Relaxed crystal structures

Ni2Ir (Immm), relaxed in r2SCAN:
{"group": "Immm", "cell": {"a": 2.605, "b": 3.62, "c": 7.633}, "sites": [["Ir", "2a", 0, 0, 0], ["Ni", "4i", 0, 0, 0.3331]]}
